Relaxed structures from a DFT study of interstitial H near the interface of Al2O3 on 4H-SiC(0001)

They can include metastable forms and reference structures, such as a clean host or a free molecule. Learned potentials proposed many of the starting structures, and made any amorphous part.

A periodic cell (Al50C75H5O81Si75, charge +1), relaxed in r2SCAN:
286
Lattice="11.0974 0 0 -0.4268 11.0892 0 0.2194 0.2714 24.2736" pbc="T T T"
C 8.174 0.78 0.112
C 10.333 3.064 0.227
C 7.314 3.729 0.207
C 4.279 4.42 0.163
C 6.492 6.635 0.21
C 0.444 8.191 0.22
C 8.68 8.89 0.245
C 5.584 9.609 0.172
C 0.058 0.072 0.298
C 5.171 1.498 0.305
C 3.429 7.495 0.277
C 2.584 10.459 0.277
C 2.209 2.32 0.386
C 1.302 5.225 0.397
C 9.464 5.961 0.429
Si 6.481 0.247 0.801
Si 8.607 2.503 0.79
Si 5.606 3.25 0.834
Si 4.74 6.171 0.758
Si 6.89 8.38 0.785
Si 8.997 10.663 0.846
Si 0.457 1.822 0.894
Si 7.733 5.429 0.903
Si 1.71 7 0.886
Si 3.921 9.189 0.898
Si 0.875 9.882 0.894
Si 3.49 1.053 0.979
Si 2.64 4.037 1.012
Si 9.914 7.68 0.993
Si 10.71 4.724 1.065
C 6.466 0.276 2.719
C 8.598 2.501 2.721
C 5.599 3.248 2.742
C 4.734 6.204 2.698
C 6.904 8.417 2.705
C 9.019 10.645 2.746
C 3.47 1.037 2.822
C 0.488 1.782 2.782
C 7.73 5.45 2.786
C 1.749 6.949 2.784
C 9.879 7.687 2.842
C 3.888 9.184 2.772
C 0.913 9.905 2.78
C 2.618 4.004 2.853
C 10.716 4.721 2.89
Si 1.754 0.538 3.421
Si 9.864 1.281 3.393
Si 6.889 2.008 3.361
Si 3.912 2.767 3.436
Si 8.993 4.213 3.434
Si 6.015 4.974 3.385
Si 3.047 5.739 3.419
Si 8.157 7.182 3.407
Si 5.183 7.926 3.354
Si 2.186 8.672 3.417
Si 10.295 9.421 3.419
Si 7.313 10.14 3.373
Si 4.341 10.889 3.41
Si 0.909 3.49 3.466
Si 0.058 6.459 3.467
C 1.756 0.534 5.308
C 9.865 1.279 5.293
C 6.878 2.009 5.271
C 3.899 2.755 5.317
C 0.908 3.488 5.338
C 9.002 4.223 5.319
C 6.017 4.974 5.285
C 3.042 5.721 5.311
C 0.054 6.451 5.34
C 8.155 7.188 5.299
C 5.174 7.925 5.266
C 2.186 8.666 5.307
C 10.294 9.417 5.305
C 7.307 10.139 5.274
C 4.324 10.884 5.297
Si 6.457 0.283 5.911
Si 3.467 1.025 5.927
Si 0.476 1.76 5.938
Si 8.574 2.5 5.927
Si 5.609 3.249 5.92
Si 2.618 3.989 5.941
Si 10.715 4.72 5.947
Si 7.724 5.464 5.926
Si 4.749 6.207 5.926
Si 1.762 6.943 5.949
Si 9.862 7.689 5.932
Si 6.875 8.419 5.917
Si 3.897 9.156 5.921
Si 0.905 9.896 5.933
Si 9.008 10.643 5.919
C 6.446 0.278 7.798
C 3.463 1.022 7.81
C 0.477 1.756 7.821
C 8.567 2.501 7.817
C 5.607 3.251 7.809
C 2.614 3.982 7.827
C 10.714 4.716 7.829
C 7.732 5.467 7.811
C 4.747 6.203 7.817
C 1.757 6.93 7.833
C 9.862 7.687 7.811
C 6.869 8.417 7.807
C 3.888 9.153 7.816
C 0.905 9.884 7.817
C 9.004 10.641 7.806
Si 8.139 0.772 8.44
Si 5.176 1.52 8.424
Si 2.189 2.254 8.447
Si 10.279 2.983 8.436
Si 4.324 4.476 8.447
Si 9.436 5.966 8.449
Si 8.574 8.914 8.44
Si 2.607 10.388 8.449
Si 10.721 11.112 8.437
Si 7.305 3.758 8.46
Si 1.326 5.203 8.461
Si 6.455 6.69 8.458
Si 3.464 7.428 8.456
Si 0.472 8.159 8.455
Si 5.594 9.644 8.456
C 8.116 0.766 10.342
C 5.172 1.528 10.294
C 10.264 2.967 10.317
C 4.316 4.466 10.348
C 9.451 5.979 10.324
C 6.458 6.684 10.348
C 8.568 8.921 10.319
C 10.723 11.096 10.326
C 2.193 2.253 10.361
C 7.306 3.776 10.383
C 1.32 5.182 10.368
C 3.451 7.418 10.356
C 0.478 8.144 10.357
C 5.579 9.637 10.362
C 2.603 10.392 10.355
Si 3.487 1.03 10.942
Si 0.466 1.743 10.899
Si 8.548 2.49 10.898
Si 5.601 3.241 10.941
Si 8.992 10.639 10.912
Si 6.403 0.276 10.975
Si 2.611 3.977 10.952
Si 10.684 4.702 10.95
Si 7.777 5.519 11.034
Si 4.756 6.196 10.956
Si 1.747 6.895 10.965
Si 9.85 7.702 10.959
Si 6.865 8.408 10.991
Si 3.873 9.137 10.955
Si 0.902 9.863 10.958
H 0.478 1.707 12.38
H 4.717 6.169 12.45
O 10.579 4.61 12.537
O 6.193 0.328 12.611
O 3.635 1.082 12.617
O 8.438 2.455 12.571
O 5.555 3.151 12.613
O 2.721 3.976 12.642
O 1.828 6.841 12.636
O 9.738 7.884 12.616
O 6.899 8.284 12.592
O 3.755 9.218 12.611
O 0.875 9.675 12.621
O 9.081 10.729 12.55
O 8.004 5.676 12.671
Al 8.108 7.429 13.532
Al 4.27 10.786 13.456
Al 3.908 2.799 13.591
Al 9.288 4.102 13.634
Al 9.554 1.049 13.745
Al 6.863 2.359 13.743
Al 1.987 8.445 13.678
Al 10.176 9.431 13.676
Al 2.534 5.415 13.916
O 10.287 2.624 14.207
O 10.513 11.144 14.402
O 7.946 1.037 14.592
O 5.101 1.887 14.644
O 7.671 3.777 14.591
O 8.696 8.942 14.598
O 2.705 10.106 14.592
O 2.131 1.729 14.673
O 3.871 4.348 14.742
O 2.852 7.061 14.743
O 0.432 8.664 14.776
Al 1.145 11.09 14.783
Al 0.781 2.834 14.871
O 1.213 4.582 14.97
O 9.675 5.261 14.996
O 5.164 10.389 15.114
O 7.535 6.876 15.199
Al 7.874 5.191 15.681
Al 6.66 11.185 15.742
Al 0.007 5.46 15.972
Al 3.819 9.566 16.034
Al 8.062 8.433 16.148
Al 4.713 1.36 16.262
Al 4.396 4.38 16.416
Al 2.83 7.12 16.494
O 0.635 10.67 16.548
O 0.277 2.378 16.596
Al 0.368 8.55 16.59
O 0.937 6.794 16.71
O 6.183 4.396 16.751
O 4.507 7.971 16.834
O 2.284 8.827 16.83
O 6.377 1.368 16.885
O 7.401 10.068 16.869
O 3.47 11.072 16.998
O 9.643 8.306 17.145
O 4.026 2.755 17.153
H 0.304 3.196 17.168
O 8.814 5.379 17.259
O 3.201 5.5 17.275
Al 0.314 0.882 17.513
Al 6.77 2.944 17.662
O 0.141 4.646 17.689
O 7.255 7.572 17.697
Al 1.943 10.398 17.827
O 8.471 2.787 18.069
Al 8.815 6.897 18.164
Al 5.61 7.801 18.211
O 1.858 1.036 18.405
Al 9.544 4.162 18.402
Al 1.766 5.206 18.37
O 10.128 0.23 18.523
Al 3.232 2.127 18.603
O 0.569 9.097 18.576
Al 7.111 10.34 18.648
O 5.539 9.513 18.866
O 2.26 3.56 19.136
Al 9.951 9.225 19.104
O 2.718 9.949 19.322
Al 9.128 1.531 19.373
O 10.463 2.828 19.369
O 6.172 3.499 19.352
O 7.395 0.849 19.484
O 4.588 1.207 19.473
O 5.502 6.462 19.51
O 9.849 7.354 19.49
O 8.474 5.274 19.649
O 8.203 9.363 19.586
O 1.639 6.447 19.66
Al 4.306 10.487 19.666
Al 1.792 8.399 19.814
Al 6.682 5.133 19.878
Al 0.932 2.896 20.137
Al 5.875 2.114 20.469
O 3.387 8.065 20.589
Al 9.513 6.295 20.933
O 10.207 9.769 20.916
O 1.471 1.415 21.032
Al 4.486 6.858 21.027
O 9.591 1.175 21.193
O 0.704 4.239 21.21
Al 1.554 5.843 21.446
Al 8.519 9.191 21.401
O 4.509 10.299 21.42
Al 11.129 0.316 21.503
O 1.37 9.073 21.492
O 4.388 2.565 21.592
O 3.45 5.458 21.567
O 8.275 7.379 21.616
O 6.581 5.172 21.701
O 7.193 2.352 21.776
O -0.038 6.856 21.76
O 5.739 7.87 21.859
Al 3.031 9.306 22.03
O 7.265 10.357 21.951
Al 2.946 1.439 22.131
O 9.293 4.709 22.051
Al 8.241 0.947 22.375
Al 7.699 3.959 22.524
Al 5.753 9.591 22.486
Al 3.906 4.06 22.622
Al 6.918 6.786 22.559
Al 0.037 8.517 22.57
Al 10.882 4.227 22.768
O 2.75 10.951 23.016
O 0.403 0.318 23.143
O 3.506 8.024 23.122
O 9.375 9.103 23.088
O 2.58 2.815 23.178
O 1.276 5.268 23.235
H 5.362 1.757 23.485
H 9.735 6.28 23.616

A periodic cell (Al50C75H5O81Si75, net moment 1 μB), relaxed in r2SCAN:
286
Lattice="11.0974 0 0 -0.4268 11.0892 0 0.2194 0.2714 24.2736" pbc="T T T"
C 8.175 0.772 0.119
C 10.333 3.06 0.207
C 7.317 3.726 0.212
C 4.286 4.426 0.165
C 6.5 6.633 0.221
C 0.441 8.193 0.233
C 5.587 9.601 0.203
C 0.059 0.025 0.284
C 5.176 1.491 0.307
C 2.233 2.306 0.33
C 3.429 7.495 0.285
C 8.666 8.876 0.264
C 2.588 10.438 0.327
C 1.304 5.219 0.4
C 9.469 5.956 0.438
Si 6.482 0.241 0.807
Si 0.473 1.802 0.822
Si 8.608 2.497 0.783
Si 5.605 3.246 0.828
Si 4.742 6.169 0.758
Si 6.888 8.373 0.812
Si 7.737 5.424 0.907
Si 1.707 6.998 0.883
Si 3.918 9.182 0.921
Si 0.887 9.867 0.927
Si 8.996 10.65 0.853
Si 3.492 1.041 0.975
Si 2.646 4.023 0.988
Si 9.917 7.676 0.998
Si 10.713 4.715 1.062
C 6.465 0.27 2.729
C 0.492 1.761 2.742
C 8.6 2.494 2.72
C 5.601 3.242 2.744
C 4.735 6.198 2.706
C 6.9 8.406 2.729
C 3.473 1.032 2.826
C 2.619 3.989 2.839
C 7.732 5.442 2.793
C 1.749 6.94 2.789
C 3.89 9.172 2.795
C 0.91 9.892 2.807
C 9.014 10.631 2.755
C 10.717 4.709 2.889
C 9.879 7.677 2.853
Si 1.756 0.529 3.416
Si 9.868 1.27 3.38
Si 6.889 2.001 3.362
Si 3.913 2.758 3.432
Si 0.91 3.471 3.446
Si 8.994 4.204 3.434
Si 6.015 4.967 3.386
Si 3.045 5.726 3.413
Si 8.158 7.174 3.416
Si 5.181 7.916 3.37
Si 2.187 8.661 3.428
Si 10.293 9.411 3.429
Si 7.309 10.133 3.382
Si 4.34 10.883 3.416
Si 0.059 6.449 3.468
C 1.755 0.528 5.308
C 9.867 1.272 5.289
C 6.878 2.002 5.276
C 3.9 2.748 5.319
C 0.908 3.475 5.329
C 9.002 4.215 5.321
C 6.016 4.967 5.29
C 3.041 5.71 5.311
C 0.053 6.442 5.343
C 8.154 7.179 5.309
C 5.173 7.916 5.281
C 2.185 8.656 5.319
C 10.291 9.409 5.316
C 7.304 10.133 5.285
C 4.322 10.878 5.306
Si 6.456 0.277 5.916
Si 3.465 1.02 5.928
Si 0.476 1.753 5.936
Si 8.575 2.493 5.927
Si 5.609 3.242 5.922
Si 2.617 3.98 5.938
Si 10.716 4.71 5.944
Si 7.723 5.455 5.93
Si 4.747 6.198 5.93
Si 9.862 7.68 5.937
Si 6.874 8.411 5.925
Si 3.896 9.149 5.928
Si 0.904 9.89 5.935
Si 9.007 10.637 5.922
Si 1.761 6.933 5.951
C 6.444 0.273 7.804
C 3.46 1.017 7.814
C 0.475 1.75 7.822
C 8.566 2.495 7.82
C 5.606 3.245 7.813
C 2.611 3.976 7.828
C 10.714 4.709 7.829
C 7.73 5.46 7.816
C 4.745 6.195 7.823
C 1.756 6.923 7.837
C 9.861 7.681 7.815
C 6.868 8.411 7.815
C 3.887 9.148 7.823
C 0.904 9.879 7.821
C 9.003 10.637 7.81
Si 8.137 0.767 8.445
Si 5.173 1.516 8.429
Si 10.278 2.977 8.437
Si 8.574 8.91 8.444
Si 10.719 11.108 8.44
Si 2.187 2.249 8.45
Si 7.302 3.751 8.467
Si 4.321 4.468 8.453
Si 1.325 5.197 8.465
Si 9.436 5.959 8.451
Si 6.454 6.684 8.463
Si 3.463 7.422 8.461
Si 0.471 8.152 8.457
Si 5.592 9.639 8.461
Si 2.606 10.383 8.452
C 8.114 0.764 10.347
C 5.169 1.525 10.299
C 10.262 2.964 10.317
C 9.45 5.975 10.327
C 8.567 8.919 10.323
C 10.722 11.093 10.328
C 2.19 2.25 10.366
C 7.301 3.772 10.391
C 4.313 4.461 10.355
C 1.318 5.179 10.373
C 6.457 6.68 10.352
C 3.449 7.413 10.36
C 0.477 8.138 10.356
C 5.577 9.633 10.366
C 2.601 10.387 10.355
Si 3.483 1.024 10.946
Si 0.463 1.741 10.902
Si 8.546 2.488 10.906
Si 8.991 10.638 10.919
Si 6.399 0.273 10.98
Si 5.595 3.235 10.958
Si 2.608 3.974 10.964
Si 10.682 4.698 10.953
Si 7.775 5.517 11.039
Si 4.754 6.192 10.961
Si 1.746 6.892 10.973
Si 9.849 7.7 10.963
Si 6.865 8.405 10.994
Si 3.872 9.134 10.96
Si 0.9 9.857 10.957
H 0.467 1.711 12.382
O 10.575 4.603 12.539
H 4.718 6.167 12.455
O 6.187 0.324 12.611
O 3.626 1.071 12.616
O 8.444 2.458 12.577
O 5.541 3.141 12.628
O 1.827 6.845 12.643
O 9.742 7.886 12.618
O 6.902 8.287 12.593
O 3.754 9.213 12.613
O 0.873 9.665 12.614
O 9.081 10.736 12.556
O 2.711 3.979 12.652
O 8.004 5.683 12.673
Al 8.113 7.442 13.541
Al 4.272 10.783 13.469
Al 3.852 2.771 13.629
Al 9.284 4.112 13.646
Al 1.987 8.458 13.688
Al 10.191 9.441 13.683
Al 9.556 1.061 13.753
Al 6.853 2.371 13.756
Al 2.532 5.425 13.933
O 10.284 2.636 14.232
O 10.538 11.164 14.385
O 7.94 1.044 14.587
O 2.149 1.786 14.643
O 7.668 3.79 14.59
O 8.707 8.953 14.597
O 2.707 10.131 14.579
O 5.073 1.871 14.66
O 2.858 7.074 14.749
O 3.853 4.346 14.763
O 0.434 8.679 14.783
Al 1.165 11.134 14.796
Al 0.779 2.868 14.889
O 1.199 4.615 14.974
O 9.667 5.282 14.991
O 5.188 10.35 15.091
O 7.527 6.896 15.198
Al 7.856 5.21 15.688
Al 6.647 11.195 15.74
Al -0.008 5.493 15.984
Al 3.834 9.581 16.033
Al 8.066 8.454 16.155
Al 4.705 1.416 16.31
Al 4.387 4.402 16.439
Al 2.832 7.145 16.505
O 0.664 10.732 16.547
O 0.331 2.408 16.619
Al 0.374 8.573 16.603
O 6.186 4.415 16.725
O 0.936 6.82 16.713
O 2.283 8.854 16.805
O 6.385 1.397 16.866
O 4.507 7.994 16.855
O 7.409 10.089 16.864
O 3.48 11.094 16.96
O 9.65 8.326 17.139
O 4.016 2.794 17.209
H 0.326 3.238 17.181
O 8.818 5.423 17.249
O 3.195 5.527 17.287
Al 0.367 0.922 17.557
Al 6.797 2.967 17.65
O 0.138 4.676 17.69
O 7.256 7.599 17.704
Al 1.977 10.43 17.821
O 8.504 2.812 18.001
Al 8.82 6.93 18.18
Al 5.612 7.848 18.239
O 1.908 1.05 18.446
Al 9.536 4.199 18.396
Al 1.761 5.24 18.392
O 10.18 0.264 18.554
O 0.586 9.144 18.573
Al 7.126 10.367 18.648
Al 3.258 2.166 18.714
O 5.555 9.555 18.889
Al 9.976 9.255 19.131
O 2.227 3.598 19.164
O 6.248 3.559 19.32
O 2.787 9.938 19.27
O 7.454 0.876 19.442
O 4.717 1.254 19.419
Al 9.142 1.558 19.365
O 10.423 2.89 19.388
O 5.511 6.502 19.528
O 9.882 7.386 19.486
O 8.499 5.321 19.637
O 8.222 9.385 19.579
O 1.645 6.504 19.656
Al 4.327 10.547 19.721
Al 1.827 8.442 19.815
Al 6.707 5.187 19.887
Al 0.877 2.978 20.176
Al 5.892 2.221 20.474
O 3.398 8.098 20.613
Al 9.546 6.331 20.937
O 10.193 9.764 20.957
O 1.247 1.538 21.133
Al 4.485 6.891 21.052
O 9.546 1.183 21.204
O 0.647 4.367 21.181
Al 8.495 9.188 21.401
Al 11.07 0.347 21.518
O 4.531 2.793 21.523
Al 1.547 5.928 21.464
O 1.38 9.111 21.473
O 4.542 10.289 21.458
O 3.427 5.523 21.597
O 8.253 7.379 21.561
O 6.597 5.192 21.706
O 7.225 2.375 21.774
O -0.038 6.929 21.792
O 5.745 7.87 21.897
Al 2.96 1.369 21.989
O 7.257 10.358 21.963
O 9.279 4.75 22.063
Al 3.026 9.361 22.055
Al 8.215 0.951 22.377
Al 7.7 3.973 22.525
Al 5.755 9.582 22.52
Al 3.935 4.093 22.596
Al 6.938 6.789 22.564
Al 0.017 8.648 22.569
Al 10.869 4.27 22.759
O 2.685 2.761 23.131
O 3.504 8.051 23.137
O 9.298 9.011 23.11
O 2.73 10.928 23.082
O -0.11 11.082 23.143
O 1.274 5.266 23.24
H 5.346 1.753 23.486
H 9.743 6.297 23.626

A periodic cell (Al50C75H5O81Si75, net moment 1 μB), relaxed in r2SCAN:
286
Lattice="11.0974 0 0 -0.4268 11.0892 0 0.2194 0.2714 24.2736" pbc="T T T"
C 8.176 0.789 0.145
C 10.33 3.101 0.209
C 7.306 3.734 0.224
C 4.276 4.431 0.162
C 6.492 6.647 0.231
C 0.433 8.197 0.191
C 5.603 9.611 0.234
C 0.032 0.107 0.305
C 5.175 1.5 0.314
C 3.448 7.519 0.261
C 8.675 8.899 0.293
C 2.216 2.322 0.355
C 1.3 5.244 0.392
C 9.456 5.972 0.442
C 2.627 10.398 0.52
Si 4.742 6.181 0.749
Si 6.488 0.255 0.815
Si 8.613 2.517 0.784
Si 5.597 3.255 0.831
Si 6.897 8.388 0.821
Si 0.881 9.896 0.843
Si 0.457 1.85 0.87
Si 7.729 5.435 0.906
Si 1.715 7.022 0.852
Si 8.995 10.676 0.886
Si 3.485 1.038 0.952
Si 2.638 4.042 0.99
Si 9.92 7.692 0.997
Si 3.944 9.184 0.954
Si 10.711 4.737 1.056
C 6.468 0.29 2.746
C 8.603 2.516 2.734
C 4.74 6.216 2.711
C 6.909 8.421 2.748
C 3.474 1.057 2.829
C 0.49 1.802 2.781
C 5.601 3.26 2.753
C 2.619 4.018 2.847
C 7.734 5.462 2.802
C 1.76 6.971 2.777
C 3.912 9.177 2.834
C 0.892 9.918 2.78
C 9.009 10.653 2.788
C 10.722 4.739 2.894
C 9.887 7.696 2.859
Si 1.755 0.55 3.403
Si 9.869 1.294 3.391
Si 6.892 2.021 3.363
Si 3.912 2.78 3.427
Si 9 4.227 3.433
Si 6.018 4.985 3.386
Si 3.051 5.755 3.407
Si 8.166 7.192 3.419
Si 5.194 7.928 3.386
Si 2.186 8.694 3.412
Si 10.295 9.433 3.428
Si 7.309 10.15 3.395
Si 4.342 10.903 3.416
Si 0.913 3.505 3.455
Si 0.07 6.475 3.461
C 1.761 0.548 5.308
C 9.87 1.292 5.303
C 6.884 2.024 5.287
C 3.905 2.773 5.321
C 0.916 3.504 5.341
C 9.012 4.239 5.33
C 6.026 4.989 5.301
C 3.051 5.74 5.315
C 0.067 6.468 5.349
C 8.166 7.202 5.323
C 5.187 7.933 5.305
C 2.191 8.685 5.32
C 10.299 9.429 5.327
C 7.308 10.151 5.306
C 4.331 10.901 5.313
Si 6.46 0.297 5.92
Si 3.473 1.041 5.915
Si 0.481 1.775 5.925
Si 8.582 2.514 5.923
Si 5.613 3.264 5.918
Si 2.627 4.009 5.927
Si 10.726 4.737 5.941
Si 7.735 5.48 5.931
Si 4.758 6.219 5.937
Si 1.774 6.964 5.946
Si 9.873 7.702 5.941
Si 6.884 8.431 5.94
Si 3.907 9.174 5.927
Si 0.912 9.914 5.934
Si 9.014 10.655 5.926
C 6.452 0.293 7.818
C 3.474 1.04 7.806
C 0.483 1.772 7.818
C 8.576 2.515 7.822
C 5.612 3.268 7.819
C 2.625 4.003 7.823
C 10.73 4.734 7.836
C 7.749 5.485 7.829
C 4.758 6.219 7.844
C 1.776 6.955 7.843
C 9.875 7.701 7.833
C 6.881 8.431 7.846
C 3.904 9.177 7.837
C 0.916 9.906 7.832
C 9.013 10.655 7.824
Si 8.146 0.786 8.444
Si 5.182 1.537 8.426
Si 2.2 2.271 8.412
Si 10.287 3 8.423
Si 7.314 3.773 8.449
Si 4.329 4.493 8.45
Si 1.345 5.229 8.447
Si 10.727 11.131 8.437
Si 9.457 5.98 8.46
Si 6.47 6.701 8.479
Si 3.482 7.457 8.469
Si 0.487 8.178 8.462
Si 8.588 8.929 8.462
Si 5.608 9.664 8.487
Si 2.622 10.413 8.453
C 8.123 0.782 10.346
C 5.176 1.552 10.305
C 2.2 2.272 10.311
C 10.273 2.987 10.319
C 10.729 11.122 10.342
C 7.316 3.791 10.361
C 4.316 4.484 10.377
C 1.352 5.216 10.364
C 9.488 5.984 10.361
C 6.481 6.683 10.386
C 3.481 7.46 10.378
C 0.499 8.167 10.367
C 8.587 8.933 10.35
C 5.604 9.661 10.422
C 2.62 10.429 10.362
Si 0.49 1.768 10.842
Si 3.485 1.07 10.946
Si 8.543 2.502 10.887
Si 5.62 3.262 10.927
Si 2.607 3.974 10.914
Si 10.737 4.71 10.923
Si 8.994 10.662 10.937
Si 6.412 0.315 11.004
Si 7.808 5.504 11.037
Si 4.764 6.219 10.971
Si 1.781 6.938 10.973
Si 9.877 7.725 10.988
Si 6.893 8.408 11.035
Si 3.888 9.191 10.999
Si 0.92 9.894 10.954
H 0.613 1.82 12.348
O 8.375 2.501 12.54
O 10.783 4.496 12.548
H 4.684 6.171 12.475
O 6.187 0.458 12.646
O 3.58 1.206 12.624
O 5.583 3.208 12.608
O 2.559 3.861 12.648
O 1.907 6.912 12.642
O 9.774 7.879 12.647
O 6.945 8.209 12.628
O 0.902 9.731 12.598
O 9.053 10.76 12.568
O 8.123 5.569 12.679
O 3.741 9.332 12.656
Al 4.014 2.936 13.544
Al 9.199 4.139 13.61
Al 8.157 7.416 13.622
Al 4.238 10.957 13.558
Al 6.89 2.3 13.714
Al 0.783 3.368 13.672
Al 2.074 8.624 13.675
Al 10.158 9.44 13.713
Al 9.566 1.068 13.833
Al 2.659 5.67 13.927
O 10.29 2.68 14.048
O 10.446 11.119 14.415
O 7.946 1.025 14.617
O 4.991 1.855 14.624
O 7.655 3.74 14.596
O 8.712 8.888 14.644
O 2.704 10.309 14.614
O 1.734 1.917 14.714
O 3.951 4.463 14.656
O 1.281 4.794 14.686
O 2.989 7.275 14.729
O 0.517 8.847 14.771
Al 1.026 11.067 14.873
O 9.726 5.247 14.958
O 5.183 10.436 15.147
O 7.588 6.808 15.245
H 1.182 2.18 15.513
Al 7.882 5.114 15.736
Al 6.691 11.187 15.828
Al 0.134 5.472 15.878
Al 3.857 9.632 16.104
Al 4.729 1.401 16.31
Al 8.138 8.391 16.264
Al 4.425 4.418 16.394
O 0.989 6.896 16.532
Al 2.858 7.214 16.497
O 10.838 2.29 16.623
Al 0.389 8.623 16.613
O 0.6 10.714 16.602
O 6.205 4.391 16.739
O 6.385 1.414 16.872
O 4.543 8.031 16.875
O 2.323 8.918 16.855
O 7.388 10.029 16.936
O 3.473 11.132 17.032
O 4.002 2.804 17.125
O 9.717 8.474 17.133
O 3.241 5.557 17.19
O 8.875 5.052 17.262
O 0.36 4.68 17.496
Al 0.192 0.946 17.563
Al 10.032 3.512 17.648
Al 6.833 2.962 17.71
O 7.302 7.46 17.732
Al 1.915 10.503 17.867
O 8.491 2.616 18.042
O 1.835 1.139 18.328
Al 1.849 5.191 18.337
Al 5.637 7.801 18.265
Al 8.619 6.417 18.351
Al 3.241 2.154 18.625
O 0.587 9.021 18.575
O 9.666 11.247 18.589
Al 7.16 10.33 18.75
O 5.576 9.511 18.92
Al 9.924 8.998 18.968
O 2.329 3.622 19.164
O 10.518 2.776 19.261
O 6.12 3.44 19.346
Al 9.142 1.508 19.407
O 9.81 7.179 19.394
O 2.583 10.079 19.412
O 4.559 1.152 19.488
O 5.377 6.439 19.506
O 7.359 0.836 19.554
O 1.725 6.479 19.583
O 8.097 5.453 19.736
Al 1.869 8.355 19.73
O 8.273 9.33 19.662
Al 4.259 10.368 19.776
Al 6.44 5.08 19.968
Al 0.897 3.046 20.092
O 3.594 8.269 20.364
Al 5.889 2.014 20.455
Al 9.357 6.221 20.908
O 1.339 1.607 20.976
Al 4.444 6.955 21.03
O 10.374 9.654 21.077
O 9.598 1.112 21.163
O 0.659 4.383 21.16
Al 1.466 6.044 21.434
Al 11.217 0.328 21.509
O 4.367 2.64 21.523
O 1.507 8.356 21.521
Al 8.565 9.187 21.463
O 4.538 10.364 21.534
O 3.406 5.593 21.607
O 8.25 7.385 21.667
O 7.172 2.3 21.808
O 6.432 5.124 21.793
O 10.837 6.735 21.802
Al 2.877 1.502 21.936
O 5.748 7.869 21.857
O 9.19 4.641 22.008
Al 2.943 9.381 22.011
O 7.283 10.325 22.012
O 2.151 10.924 22.251
Al 8.29 0.915 22.389
Al 7.624 3.913 22.53
Al -0.031 8.437 22.501
Al 5.737 9.569 22.546
Al 3.886 4.116 22.58
Al 6.887 6.769 22.57
Al 10.837 4.33 22.717
O 3.634 8.191 23.127
O 11.132 0.488 23.185
O 2.609 2.804 23.157
O 1.264 5.322 23.23
O 9.347 9.064 23.159
H 5.363 1.755 23.492
H 9.716 6.302 23.627
